Relaxed structures from a DFT study of interstitial B in SiC (P63mc)

They can include metastable forms and reference structures, such as a clean host or a free molecule. Learned potentials proposed many of the starting structures, and made any amorphous part.

A periodic cell (BC48Si48, charge -1), relaxed in r2SCAN:
97
Lattice="0 0 10.0772 9.2335 5.3309 0 0 10.6619 0" pbc="T T T"
Si 1.517 2.639 0.018
Si 4.693 7.937 0.004
Si 7.614 7.936 0.003
Si 1.556 7.97 0.018
Si 3.09 10.628 0.034
Si 9.214 10.627 0.034
Si 6.153 10.674 -0.001
Si 6.157 6.849 1.608
C 6.154 5.088 1.808
C 1.518 2.642 1.905
C 3.071 5.311 1.894
C 1.556 7.972 1.905
C 4.634 7.989 1.943
C 7.675 7.983 1.947
C 0.004 10.637 1.893
C 3.105 10.626 1.918
C 9.198 10.621 1.918
C 6.151 10.711 1.866
C 4.587 13.294 1.884
C 7.718 13.293 1.884
Si 1.508 4.421 2.529
Si 4.588 4.388 2.508
Si 0.006 7.066 2.523
Si 3.09 7.085 2.549
Si 1.561 9.754 2.529
Si 3.063 12.398 2.523
Si 6.15 12.446 2.507
Si 7.716 15.048 2.507
Si 9.215 7.083 2.55
Si 4.722 9.741 2.597
Si 7.578 9.736 2.598
B 6.152 8.051 3.057
C 3.065 1.789 4.421
C 1.53 4.445 4.424
C 4.611 4.454 4.395
C 7.694 4.455 4.394
C 0.007 7.119 4.421
C 3.084 7.113 4.439
C 9.222 7.112 4.439
C 6.152 7.235 4.446
C 1.542 9.775 4.423
C 6.153 12.457 4.408
C 4.593 9.821 4.477
C 7.712 9.82 4.476
Si 4.612 2.675 5.029
Si 3.073 5.33 5.037
Si 6.154 5.384 4.969
Si 0.002 10.66 5.036
Si 7.695 13.338 5.03
Si 1.531 2.672 5.052
Si 0.011 5.352 5.067
Si 1.542 8.003 5.052
Si 4.602 8.045 5.095
Si 7.703 8.043 5.093
Si 3.063 10.683 5.067
Si 6.154 10.686 5.065
C 1.53 2.66 6.943
C 4.606 2.661 6.913
C 3.066 5.318 6.917
C 6.154 5.339 6.883
C 1.543 7.99 6.943
C 0.007 10.65 6.915
C 6.153 10.677 6.939
C 7.701 13.323 6.913
C 0.006 5.33 6.953
C 4.603 8.002 6.964
C 7.702 8.002 6.963
C 3.065 10.661 6.953
Si 4.602 6.206 7.534
Si 7.706 6.207 7.534
Si 6.154 14.2 7.517
Si 3.072 3.546 7.562
Si 0 3.552 7.597
Si 1.54 6.212 7.579
Si 0.004 8.878 7.562
Si 3.073 8.884 7.598
Si 6.153 8.899 7.565
Si 1.535 11.543 7.579
Si 4.608 11.549 7.569
Si 7.699 11.549 7.568
C 4.583 6.158 9.401
C 7.725 6.157 9.403
C 6.154 8.92 9.431
C 6.154 14.153 9.396
C 3.062 3.529 9.459
C 1.528 6.195 9.472
C 0.013 8.858 9.46
C 3.099 8.853 9.485
C 9.209 8.851 9.485
C 1.547 11.526 9.473
C 4.604 11.536 9.455
C 7.705 11.537 9.455
Si 6.153 5.26 9.969
Si 3.064 5.306 10.076
Si 0.009 10.636 10.075
Si 4.605 13.302 10.07
Si 7.7 13.303 10.071

A periodic cell (BC48Si48, charge +3), relaxed in HSE06:
97
Lattice="0 0 10.0772 9.2335 5.3309 0 0 10.6619 0" pbc="T T T"
B 1.534 0.886 1.254
C 0.115 0.067 1.841
C 1.537 2.532 1.842
C 2.96 10.729 1.842
C 4.638 2.679 1.884
C 3.078 5.305 1.88
C 6.177 5.346 1.88
C 1.536 7.969 1.884
C 4.587 8.009 1.881
C 7.668 8.009 1.884
C 9.229 10.631 1.881
C 6.132 10.678 1.88
C 7.717 13.339 1.881
Si 1.536 4.44 2.523
Si 7.692 4.442 2.522
Si 4.635 4.45 2.528
Si 3.071 7.085 2.527
Si 6.133 7.121 2.528
Si 4.611 9.774 2.523
Si 7.67 9.781 2.527
Si 9.232 12.414 2.528
Si 6.17 12.452 2.528
Si 3.166 1.829 2.602
Si 9.139 7.159 2.602
Si 1.535 9.667 2.602
C 3.081 1.78 4.449
C 1.537 4.418 4.404
C 4.623 4.443 4.411
C 7.713 4.454 4.404
C 0.001 7.1 4.412
C 3.072 7.1 4.411
C 6.148 7.114 4.411
C 9.226 7.11 4.449
C 1.536 9.768 4.449
C 4.594 9.785 4.405
C 7.684 9.774 4.411
C 6.158 12.445 4.411
Si 3.083 5.325 5.034
Si 6.156 5.339 5.034
Si 4.607 7.994 5.034
Si 6.152 10.67 5.035
Si 9.226 10.655 5.034
Si 7.701 13.325 5.034
Si 1.538 2.665 5.066
Si 4.638 2.679 5.055
Si 9.232 5.331 5.067
Si 1.537 7.97 5.055
Si 7.67 8.009 5.055
Si 3.076 10.662 5.066
C 4.623 2.67 6.931
C 0 5.329 6.918
C 3.075 5.329 6.919
C 6.157 5.33 6.918
C 1.537 7.988 6.931
C 4.614 7.999 6.918
C 7.686 8 6.931
C 6.152 10.662 6.919
C 7.694 13.329 6.918
C 0.002 0.002 6.964
C 1.538 2.661 6.963
C 3.073 10.664 6.963
Si 3.094 3.565 7.546
Si 4.616 6.22 7.544
Si 7.676 6.228 7.546
Si 3.078 8.866 7.546
Si 9.217 8.895 7.546
Si 4.633 11.559 7.546
Si 7.694 11.55 7.544
Si 9.232 14.197 7.546
Si 1.538 0.889 7.554
Si 6.163 3.558 7.553
Si 1.538 6.211 7.553
Si 6.147 8.889 7.553
C 3.099 3.568 9.444
C 4.617 6.221 9.444
C 7.672 6.231 9.443
C 3.078 8.862 9.443
C 9.213 8.898 9.443
C 4.638 11.563 9.444
C 7.695 11.551 9.444
C 9.232 14.192 9.443
C 6.159 3.557 9.451
C 1.539 6.216 9.451
C 6.152 8.888 9.451
C 1.538 0.889 9.597
Si 1.538 2.772 9.994
Si 9.14 5.278 9.993
Si 3.168 10.61 9.994
Si 4.628 2.673 10.072
Si 3.082 5.346 10.068
Si 6.139 5.329 10.068
Si 1.537 7.983 10.072
Si 4.624 7.986 10.069
Si 7.681 8.004 10.072
Si 6.17 10.66 10.069
Si 9.227 10.675 10.069
Si 7.683 13.316 10.069

A periodic cell (BC48Si48, charge +2, net moment 1 μB), relaxed in HSE06:
97
Lattice="0 0 10.0772 9.2335 5.3309 0 0 10.6619 0" pbc="T T T"
Si 4.62 2.667 0.001
Si 0.001 5.338 0.002
Si 3.079 5.338 0.002
Si 6.15 5.328 0.002
Si 1.54 7.994 0.001
Si 4.623 7.993 0.002
Si 7.693 7.998 0
Si 6.163 10.659 0.002
Si 7.69 13.323 0.002
C 1.538 2.684 1.871
C 4.615 2.664 1.89
C 0 5.338 1.89
C 3.077 5.339 1.891
C 6.148 5.326 1.891
C 9.215 5.32 1.871
C 1.538 7.996 1.891
C 4.624 7.992 1.891
C 7.694 7.995 1.891
C 3.095 10.651 1.871
C 6.163 10.656 1.891
C 7.687 13.322 1.891
Si 0.011 1.768 2.453
Si 3.064 1.769 2.453
Si 4.606 4.44 2.511
Si 7.679 4.433 2.5
Si 1.538 4.457 2.5
Si 3.08 7.116 2.511
Si 6.159 7.099 2.511
Si 1.537 9.786 2.453
Si 4.63 9.764 2.5
Si 7.703 9.771 2.511
Si 6.148 12.43 2.511
Si 9.228 12.445 2.511
B 1.535 0.887 4.172
C 0.11 1.712 4.392
C 2.968 1.713 4.392
C 4.585 4.424 4.411
C 7.654 4.419 4.403
C 1.54 4.488 4.403
C 3.079 7.147 4.411
C 6.185 7.087 4.412
C 4.657 9.75 4.403
C 7.729 9.755 4.411
C 1.538 9.9 4.392
C 6.123 12.419 4.411
C 9.231 12.474 4.412
Si 6.129 5.314 5.049
Si 0.001 5.362 5.048
Si 3.079 5.364 5.048
Si 4.645 7.98 5.048
Si 6.185 10.646 5.048
Si 7.667 13.311 5.049
Si 4.607 2.659 5.058
Si 1.542 2.812 5.137
Si 1.538 8.009 5.058
Si 7.706 7.989 5.058
Si 3.206 10.59 5.136
Si 9.106 15.918 5.138
C 4.603 2.657 6.929
C 0.002 5.339 6.928
C 3.078 5.339 6.928
C 6.15 5.325 6.929
C 1.54 8.012 6.929
C 4.625 7.993 6.928
C 7.71 7.988 6.928
C 6.164 10.656 6.928
C 7.688 13.324 6.929
C 1.54 2.678 6.963
C 3.09 10.655 6.963
C 9.223 15.986 6.964
Si 3.09 3.572 7.581
Si 1.541 6.223 7.564
Si 4.619 6.22 7.569
Si 7.675 6.219 7.582
Si 3.09 8.866 7.581
Si 6.16 8.883 7.564
Si 9.225 8.903 7.581
Si 7.697 11.55 7.569
Si 1.541 11.55 7.569
Si 4.64 11.55 7.581
Si 6.154 14.214 7.565
Si 9.225 14.197 7.582
C 1.541 0.889 9.453
C 3.085 3.56 9.46
C 6.155 3.553 9.454
C 1.541 6.223 9.453
C 4.619 6.22 9.457
C 7.69 6.221 9.46
C 0 8.879 9.46
C 3.082 8.879 9.46
C 6.16 8.884 9.453
C 9.231 8.89 9.46
C 4.626 11.552 9.46
C 7.697 11.551 9.457
Si 1.54 2.675 10.062
Si 9.226 5.326 10.062
Si 3.087 10.657 10.062

A periodic cell (BC48Si48, charge +1), relaxed in HSE06:
97
Lattice="0 0 10.0772 9.2335 5.3309 0 0 10.6619 0" pbc="T T T"
Si 4.616 2.664 0.014
Si 0.001 5.337 0.007
Si 3.079 5.337 0.007
Si 6.151 5.327 0.008
Si 1.54 7.998 0.013
Si 4.623 7.993 0.007
Si 7.696 7.995 0.013
Si 6.162 10.659 0.007
Si 7.69 13.324 0.008
C 1.538 2.712 1.85
C 9.193 5.307 1.85
C 3.119 10.637 1.849
C 4.592 2.65 1.896
C 0 5.345 1.894
C 3.077 5.346 1.895
C 6.143 5.323 1.895
C 1.539 8.021 1.897
C 4.63 7.988 1.895
C 7.715 7.983 1.897
C 6.169 10.653 1.895
C 7.681 13.319 1.895
Si 0.067 1.737 2.485
Si 3.006 1.735 2.485
Si 4.599 4.43 2.511
Si 7.678 4.432 2.498
Si 1.538 4.46 2.497
Si 0 7.125 2.511
Si 3.074 7.126 2.511
Si 6.17 7.099 2.511
Si 4.632 9.763 2.497
Si 7.709 9.761 2.511
Si 1.538 9.851 2.484
Si 6.137 12.429 2.511
B 1.542 11.547 3.999
C 0.078 1.731 4.406
C 3 1.732 4.408
C 4.592 4.427 4.415
C 7.668 4.426 4.409
C 1.539 4.474 4.408
C -0.001 7.136 4.415
C 3.079 7.138 4.415
C 6.18 7.092 4.415
C 4.645 9.757 4.408
C 7.722 9.759 4.415
C 1.539 9.864 4.406
C 6.13 12.424 4.415
Si 6.137 5.318 5.046
Si 0.002 5.354 5.045
Si 3.078 5.355 5.046
Si 4.638 7.985 5.045
Si 6.177 10.649 5.046
Si 7.675 13.317 5.046
Si 4.609 2.66 5.061
Si 1.54 2.78 5.124
Si 9.135 5.274 5.125
Si 1.54 8.006 5.061
Si 7.703 7.992 5.062
Si 3.179 10.604 5.126
C 4.61 2.661 6.934
C 0.002 5.338 6.928
C 3.078 5.337 6.929
C 6.151 5.326 6.929
C 1.54 8.003 6.934
C 4.624 7.994 6.929
C 7.702 7.993 6.934
C 6.162 10.658 6.929
C 7.69 13.325 6.929
C 1.539 2.675 6.957
C 9.225 5.326 6.957
C 3.087 10.656 6.957
Si 3.09 3.568 7.579
Si 1.541 6.22 7.57
Si 4.618 6.22 7.569
Si 7.678 6.222 7.58
Si 3.086 8.867 7.579
Si 6.158 8.885 7.57
Si 9.223 8.9 7.579
Si 1.541 11.55 7.572
Si 4.637 11.553 7.58
Si 7.696 11.55 7.569
Si 6.156 14.215 7.571
Si 9.229 14.199 7.58
C 1.541 0.889 9.453
C 3.086 3.562 9.455
C 6.155 3.553 9.459
C 1.541 6.223 9.458
C 4.619 6.22 9.457
C 7.687 6.222 9.455
C -0.001 8.876 9.455
C 3.083 8.875 9.455
C 6.16 8.884 9.459
C 9.228 8.893 9.455
C 4.628 11.553 9.455
C 7.697 11.551 9.457
Si 1.539 2.681 10.062
Si 9.22 5.323 10.062
Si 3.092 10.653 10.061

A periodic cell (BC48Si48, net moment 1 μB), relaxed in HSE06:
97
Lattice="0 0 10.0772 9.2335 5.3309 0 0 10.6619 0" pbc="T T T"
B 0.36 10.446 1.469
C 1.53 2.635 1.883
C 0.011 5.328 1.882
C 3.081 5.298 1.873
C 6.113 5.328 1.875
C 1.586 7.907 1.869
C 4.63 7.988 1.884
C 7.673 8.034 1.874
C 3.171 10.665 1.869
C 6.181 10.674 1.874
C 4.624 13.317 1.882
C 7.717 13.349 1.883
Si 1.544 4.436 2.51
Si 4.595 4.425 2.509
Si 0.014 7.101 2.523
Si 3.112 7.057 2.512
Si 6.163 7.102 2.523
Si 1.76 9.64 2.531
Si 4.673 9.767 2.512
Si 7.694 9.798 2.509
Si 3.087 12.427 2.523
Si 6.162 12.434 2.51
C 8.928 5.51 2.626
Si 7.515 4.398 2.652
Si 9.179 7.286 2.653
C 4.602 4.433 4.404
C 1.548 4.459 4.402
C 0.002 7.11 4.413
C 3.098 7.094 4.402
C 6.173 7.096 4.418
C 1.58 9.747 4.4
C 4.636 9.762 4.401
C 7.693 9.79 4.404
C 3.076 12.434 4.414
C 6.146 12.421 4.402
C 0.011 1.892 4.517
C 7.601 15.035 4.516
Si 9.212 5.344 4.887
Si 0.005 5.332 5.03
Si 3.083 5.329 5.034
Si 1.56 7.981 5.025
Si 4.631 7.988 5.03
Si 3.099 10.65 5.025
Si 6.159 10.657 5.034
Si 4.618 13.321 5.03
Si 1.564 2.705 5.063
Si 6.121 5.319 5.069
Si 7.686 8.033 5.069
Si 7.673 13.285 5.063
C 1.564 2.687 6.924
C 0.008 5.324 6.919
C 3.089 5.325 6.923
C 6.14 5.328 6.935
C 1.561 7.977 6.898
C 4.623 7.992 6.92
C 7.688 8.011 6.936
C 0.01 10.656 6.864
C 3.104 10.651 6.898
C 6.165 10.655 6.923
C 4.626 13.322 6.919
C 7.688 13.293 6.924
Si 1.55 6.207 7.546
Si 7.693 6.221 7.5
Si 0.009 8.855 7.47
Si 3.086 8.88 7.542
Si 4.632 11.546 7.546
Si 1.568 11.557 7.471
Si 0.011 3.551 7.551
Si 3.097 3.553 7.562
Si 4.618 6.221 7.562
Si 6.154 8.883 7.562
Si 7.705 11.534 7.562
Si 6.164 14.207 7.551
C 0.014 8.813 9.34
C 1.607 11.575 9.342
C 0.013 3.549 9.445
C 1.556 6.201 9.437
C 7.69 6.223 9.394
C 3.087 8.88 9.441
C 4.64 11.546 9.437
C 6.168 14.208 9.445
C 3.095 3.546 9.454
C 4.625 6.217 9.452
C 6.162 8.88 9.452
C 7.709 11.54 9.454
Si 0.045 10.634 9.725
Si 1.552 7.977 10.048
Si 3.1 10.66 10.048
Si 1.545 2.653 10.055
Si 0.013 5.324 10.071
Si 3.091 5.319 10.068
Si 6.168 5.32 10.061
Si 4.626 7.99 10.074
Si 7.709 7.991 10.06
Si 6.171 10.656 10.068
Si 4.629 13.318 10.071
Si 7.709 13.327 10.055

A periodic cell (BC48Si48, charge -1), relaxed in HSE06:
97
Lattice="0 0 10.0772 9.2335 5.3309 0 0 10.6619 0" pbc="T T T"
B 0.329 10.451 1.629
C 1.524 2.63 1.882
C 0.015 5.329 1.882
C 3.082 5.285 1.87
C 6.088 5.325 1.852
C 1.614 7.87 1.858
C 4.642 7.982 1.883
C 7.661 8.062 1.852
C 3.208 10.658 1.861
C 6.189 10.681 1.87
C 4.624 13.311 1.881
C 7.723 13.356 1.881
Si 1.545 4.429 2.51
Si 4.591 4.418 2.504
Si 3.126 7.042 2.51
Si 0.026 7.108 2.518
Si 6.181 7.092 2.517
Si 1.793 9.614 2.496
Si 4.687 9.765 2.51
Si 7.696 9.807 2.504
Si 3.084 12.414 2.519
Si 6.168 12.439 2.51
Si 7.494 4.422 2.641
Si 9.146 7.299 2.644
C 8.862 5.554 2.82
C 4.596 4.432 4.4
C 1.555 4.467 4.402
C 0.007 7.109 4.411
C 3.106 7.085 4.401
C 6.18 7.094 4.414
C 1.617 9.724 4.375
C 4.646 9.76 4.401
C 7.69 9.799 4.4
C 3.077 12.431 4.412
C 6.143 12.413 4.401
C 0.02 1.953 4.522
C 7.559 14.999 4.519
Si 9.202 5.352 4.713
Si 0.007 5.333 5.024
Si 3.086 5.329 5.032
Si 1.568 7.987 5.019
Si 4.636 7.985 5.021
Si 3.097 10.641 5.019
Si 6.159 10.656 5.032
Si 4.619 13.319 5.025
Si 1.57 2.713 5.069
Si 6.122 5.31 5.065
Si 7.692 8.039 5.067
Si 7.671 13.278 5.066
C 0.011 10.656 6.83
C 1.57 2.681 6.934
C 0.009 5.322 6.915
C 3.089 5.323 6.922
C 6.14 5.328 6.934
C 1.559 7.978 6.897
C 4.622 7.991 6.913
C 7.686 8.011 6.935
C 3.1 10.651 6.899
C 6.165 10.655 6.922
C 4.629 13.322 6.916
C 7.697 13.291 6.932
Si 0.013 3.546 7.547
Si 1.549 6.21 7.542
Si 7.712 6.21 7.49
Si 0.013 8.884 7.475
Si 3.085 8.88 7.538
Si 1.544 11.541 7.478
Si 4.628 11.545 7.541
Si 6.17 14.207 7.546
Si 3.098 3.55 7.563
Si 4.619 6.221 7.557
Si 6.153 8.882 7.557
Si 7.707 11.534 7.563
C 0.013 3.55 9.441
C 1.554 6.199 9.431
C 4.618 6.218 9.445
C 7.682 6.228 9.389
C 0.018 8.834 9.362
C 3.09 8.878 9.438
C 6.157 8.885 9.444
C 4.64 11.548 9.431
C 1.588 11.56 9.367
C 6.168 14.207 9.441
C 3.094 3.543 9.454
C 7.711 11.541 9.454
Si 0.022 10.645 9.854
Si 6.162 5.324 10.05
Si 1.553 7.975 10.049
Si 7.702 7.994 10.05
Si 3.099 10.659 10.049
Si 1.542 2.644 10.059
Si 0.015 5.323 10.071
Si 3.088 5.317 10.066
Si 4.625 7.99 10.073
Si 6.171 10.659 10.066
Si 4.63 13.317 10.07
Si 7.717 13.333 10.057

A periodic cell (BC48Si48, charge +3), relaxed in DD-RSH-CAM:
97
Lattice="0 0 10.0772 9.2335 5.3309 0 0 10.6619 0" pbc="T T T"
B 1.534 0.886 1.254
C 0.115 0.067 1.841
C 1.537 2.532 1.842
C 2.96 10.729 1.842
C 4.638 2.679 1.884
C 3.078 5.305 1.88
C 6.177 5.346 1.88
C 1.536 7.969 1.884
C 4.587 8.009 1.881
C 7.668 8.009 1.884
C 9.229 10.631 1.881
C 6.132 10.678 1.88
C 7.717 13.339 1.881
Si 1.536 4.44 2.523
Si 7.692 4.442 2.522
Si 4.635 4.45 2.528
Si 3.071 7.085 2.527
Si 6.133 7.121 2.528
Si 4.611 9.774 2.523
Si 7.67 9.781 2.527
Si 9.232 12.414 2.528
Si 6.17 12.452 2.528
Si 3.166 1.829 2.602
Si 9.139 7.159 2.602
Si 1.535 9.667 2.602
C 3.081 1.78 4.449
C 1.537 4.418 4.404
C 4.623 4.443 4.411
C 7.713 4.454 4.404
C 0.001 7.1 4.412
C 3.072 7.1 4.411
C 6.148 7.114 4.411
C 9.226 7.11 4.449
C 1.536 9.768 4.449
C 4.594 9.785 4.405
C 7.684 9.774 4.411
C 6.158 12.445 4.411
Si 3.083 5.325 5.034
Si 6.156 5.339 5.034
Si 4.607 7.994 5.034
Si 6.152 10.67 5.035
Si 9.226 10.655 5.034
Si 7.701 13.325 5.034
Si 1.538 2.665 5.066
Si 4.638 2.679 5.055
Si 9.232 5.331 5.067
Si 1.537 7.97 5.055
Si 7.67 8.009 5.055
Si 3.076 10.662 5.066
C 4.623 2.67 6.931
C 0 5.329 6.918
C 3.075 5.329 6.919
C 6.157 5.33 6.918
C 1.537 7.988 6.931
C 4.614 7.999 6.918
C 7.686 8 6.931
C 6.152 10.662 6.919
C 7.694 13.329 6.918
C 0.002 0.002 6.964
C 1.538 2.661 6.963
C 3.073 10.664 6.963
Si 3.094 3.565 7.546
Si 4.616 6.22 7.544
Si 7.676 6.228 7.546
Si 3.078 8.866 7.546
Si 9.217 8.895 7.546
Si 4.633 11.559 7.546
Si 7.694 11.55 7.544
Si 9.232 14.197 7.546
Si 1.538 0.889 7.554
Si 6.163 3.558 7.553
Si 1.538 6.211 7.553
Si 6.147 8.889 7.553
C 3.099 3.568 9.444
C 4.617 6.221 9.444
C 7.672 6.231 9.443
C 3.078 8.862 9.443
C 9.213 8.898 9.443
C 4.638 11.563 9.444
C 7.695 11.551 9.444
C 9.232 14.192 9.443
C 6.159 3.557 9.451
C 1.539 6.216 9.451
C 6.152 8.888 9.451
C 1.538 0.889 9.597
Si 1.538 2.772 9.994
Si 9.14 5.278 9.993
Si 3.168 10.61 9.994
Si 4.628 2.673 10.072
Si 3.082 5.346 10.068
Si 6.139 5.329 10.068
Si 1.537 7.983 10.072
Si 4.624 7.986 10.069
Si 7.681 8.004 10.072
Si 6.17 10.66 10.069
Si 9.227 10.675 10.069
Si 7.683 13.316 10.069

A periodic cell (BC48Si48, charge +2, net moment 1 μB), relaxed in DD-RSH-CAM:
97
Lattice="0 0 10.0772 9.2335 5.3309 0 0 10.6619 0" pbc="T T T"
Si 4.62 2.667 0.001
Si 0.001 5.338 0.002
Si 3.079 5.338 0.002
Si 6.15 5.328 0.002
Si 1.54 7.994 0.001
Si 4.623 7.993 0.002
Si 7.693 7.998 0
Si 6.163 10.659 0.002
Si 7.69 13.323 0.002
C 1.538 2.684 1.871
C 4.615 2.664 1.89
C 0 5.338 1.89
C 3.077 5.339 1.891
C 6.148 5.326 1.891
C 9.215 5.32 1.871
C 1.538 7.996 1.891
C 4.624 7.992 1.891
C 7.694 7.995 1.891
C 3.095 10.651 1.871
C 6.163 10.656 1.891
C 7.687 13.322 1.891
Si 0.011 1.768 2.453
Si 3.064 1.769 2.453
Si 4.606 4.44 2.511
Si 7.679 4.433 2.5
Si 1.538 4.457 2.5
Si 3.08 7.116 2.511
Si 6.159 7.099 2.511
Si 1.537 9.786 2.453
Si 4.63 9.764 2.5
Si 7.703 9.771 2.511
Si 6.148 12.43 2.511
Si 9.228 12.445 2.511
B 1.535 0.887 4.172
C 0.11 1.712 4.392
C 2.968 1.713 4.392
C 4.585 4.424 4.411
C 7.654 4.419 4.403
C 1.54 4.488 4.403
C 3.079 7.147 4.411
C 6.185 7.087 4.412
C 4.657 9.75 4.403
C 7.729 9.755 4.411
C 1.538 9.9 4.392
C 6.123 12.419 4.411
C 9.231 12.474 4.412
Si 6.129 5.314 5.049
Si 0.001 5.362 5.048
Si 3.079 5.364 5.048
Si 4.645 7.98 5.048
Si 6.185 10.646 5.048
Si 7.667 13.311 5.049
Si 4.607 2.659 5.058
Si 1.542 2.812 5.137
Si 1.538 8.009 5.058
Si 7.706 7.989 5.058
Si 3.206 10.59 5.136
Si 9.106 15.918 5.138
C 4.603 2.657 6.929
C 0.002 5.339 6.928
C 3.078 5.339 6.928
C 6.15 5.325 6.929
C 1.54 8.012 6.929
C 4.625 7.993 6.928
C 7.71 7.988 6.928
C 6.164 10.656 6.928
C 7.688 13.324 6.929
C 1.54 2.678 6.963
C 3.09 10.655 6.963
C 9.223 15.986 6.964
Si 3.09 3.572 7.581
Si 1.541 6.223 7.564
Si 4.619 6.22 7.569
Si 7.675 6.219 7.582
Si 3.09 8.866 7.581
Si 6.16 8.883 7.564
Si 9.225 8.903 7.581
Si 7.697 11.55 7.569
Si 1.541 11.55 7.569
Si 4.64 11.55 7.581
Si 6.154 14.214 7.565
Si 9.225 14.197 7.582
C 1.541 0.889 9.453
C 3.085 3.56 9.46
C 6.155 3.553 9.454
C 1.541 6.223 9.453
C 4.619 6.22 9.457
C 7.69 6.221 9.46
C 0 8.879 9.46
C 3.082 8.879 9.46
C 6.16 8.884 9.453
C 9.231 8.89 9.46
C 4.626 11.552 9.46
C 7.697 11.551 9.457
Si 1.54 2.675 10.062
Si 9.226 5.326 10.062
Si 3.087 10.657 10.062

A periodic cell (BC48Si48, charge +1), relaxed in DD-RSH-CAM:
97
Lattice="0 0 10.0772 9.2335 5.3309 0 0 10.6619 0" pbc="T T T"
Si 4.616 2.664 0.014
Si 0.001 5.337 0.007
Si 3.079 5.337 0.007
Si 6.151 5.327 0.008
Si 1.54 7.998 0.013
Si 4.623 7.993 0.007
Si 7.696 7.995 0.013
Si 6.162 10.659 0.007
Si 7.69 13.324 0.008
C 1.538 2.712 1.85
C 9.193 5.307 1.85
C 3.119 10.637 1.849
C 4.592 2.65 1.896
C 0 5.345 1.894
C 3.077 5.346 1.895
C 6.143 5.323 1.895
C 1.539 8.021 1.897
C 4.63 7.988 1.895
C 7.715 7.983 1.897
C 6.169 10.653 1.895
C 7.681 13.319 1.895
Si 0.067 1.737 2.485
Si 3.006 1.735 2.485
Si 4.599 4.43 2.511
Si 7.678 4.432 2.498
Si 1.538 4.46 2.497
Si 0 7.125 2.511
Si 3.074 7.126 2.511
Si 6.17 7.099 2.511
Si 4.632 9.763 2.497
Si 7.709 9.761 2.511
Si 1.538 9.851 2.484
Si 6.137 12.429 2.511
B 1.542 11.547 3.999
C 0.078 1.731 4.406
C 3 1.732 4.408
C 4.592 4.427 4.415
C 7.668 4.426 4.409
C 1.539 4.474 4.408
C -0.001 7.136 4.415
C 3.079 7.138 4.415
C 6.18 7.092 4.415
C 4.645 9.757 4.408
C 7.722 9.759 4.415
C 1.539 9.864 4.406
C 6.13 12.424 4.415
Si 6.137 5.318 5.046
Si 0.002 5.354 5.045
Si 3.078 5.355 5.046
Si 4.638 7.985 5.045
Si 6.177 10.649 5.046
Si 7.675 13.317 5.046
Si 4.609 2.66 5.061
Si 1.54 2.78 5.124
Si 9.135 5.274 5.125
Si 1.54 8.006 5.061
Si 7.703 7.992 5.062
Si 3.179 10.604 5.126
C 4.61 2.661 6.934
C 0.002 5.338 6.928
C 3.078 5.337 6.929
C 6.151 5.326 6.929
C 1.54 8.003 6.934
C 4.624 7.994 6.929
C 7.702 7.993 6.934
C 6.162 10.658 6.929
C 7.69 13.325 6.929
C 1.539 2.675 6.957
C 9.225 5.326 6.957
C 3.087 10.656 6.957
Si 3.09 3.568 7.579
Si 1.541 6.22 7.57
Si 4.618 6.22 7.569
Si 7.678 6.222 7.58
Si 3.086 8.867 7.579
Si 6.158 8.885 7.57
Si 9.223 8.9 7.579
Si 1.541 11.55 7.572
Si 4.637 11.553 7.58
Si 7.696 11.55 7.569
Si 6.156 14.215 7.571
Si 9.229 14.199 7.58
C 1.541 0.889 9.453
C 3.086 3.562 9.455
C 6.155 3.553 9.459
C 1.541 6.223 9.458
C 4.619 6.22 9.457
C 7.687 6.222 9.455
C -0.001 8.876 9.455
C 3.083 8.875 9.455
C 6.16 8.884 9.459
C 9.228 8.893 9.455
C 4.628 11.553 9.455
C 7.697 11.551 9.457
Si 1.539 2.681 10.062
Si 9.22 5.323 10.062
Si 3.092 10.653 10.061
